Relaxed structures from a DFT study of the recoil ejection of Cl from the surface of initially bare W(110), then modified (added Cl: 7.1 per nm²)

They can include metastable forms, forms that only their symmetry keeps from distorting, and reference structures, such as a clean host or a free molecule. Many lattices were held, and may come from another functional. Learned potentials proposed many of the starting structures, and made any amorphous part.

A slab (6 Cl and 60 W atoms), relaxed in r2SCAN with the first 24 atoms held:
66
Lattice="10.4849 0 0 -3.8127 8.0879 0 0 0 24.9" pbc="T T F"
W 1.43 0.674 2
W 6.672 0.674 2
W -0.953 2.022 2
W 4.289 2.022 2
W 1.906 3.37 2
W 7.149 3.37 2
W -0.477 4.718 2
W 4.766 4.718 2
W -2.86 6.066 2
W 2.383 6.066 2
W 0 7.414 2
W 5.242 7.414 2
W 0 0 4.235
W 5.242 0 4.235
W 2.86 1.348 4.235
W 8.102 1.348 4.235
W 0.477 2.696 4.235
W 5.719 2.696 4.235
W -1.906 4.044 4.235
W 3.336 4.044 4.235
W 0.953 5.392 4.235
W 6.196 5.392 4.235
W -1.43 6.74 4.235
W 3.813 6.74 4.235
W 1.434 0.673 6.462
W 6.67 0.676 6.481
W -0.952 2.025 6.479
W 4.29 2.019 6.463
W 1.91 3.363 6.488
W 7.147 3.371 6.456
W -0.472 4.717 6.462
W 4.764 4.72 6.481
W -2.859 6.069 6.479
W 2.384 6.063 6.463
W 0.004 7.407 6.488
W 5.241 7.415 6.456
W 2.866 1.337 8.728
W 8.109 1.336 8.677
W 0.481 2.69 8.708
W 5.719 2.693 8.707
W -1.903 4.043 8.704
W 3.339 4.038 8.709
W 0.96 5.381 8.728
W 6.203 5.38 8.677
W -1.426 6.734 8.708
W 3.812 6.737 8.707
W -3.809 8.087 8.704
W 1.433 8.082 8.708
W 1.422 0.691 10.823
W 4.268 2.036 10.815
W 7.163 3.346 10.8
W -0.484 4.735 10.823
W 2.362 6.08 10.815
W 5.256 7.39 10.8
W 6.703 0.69 10.916
W 9.508 2.013 10.908
W 4.797 4.734 10.916
W 7.602 6.056 10.908
W 1.953 3.28 10.954
W 0.047 7.324 10.954
Cl 4.959 0.8 12.823
Cl 0.041 3.426 12.829
Cl 3.053 4.844 12.823
Cl -1.865 7.47 12.829
Cl 8.502 0.468 12.883
Cl 6.596 4.512 12.883
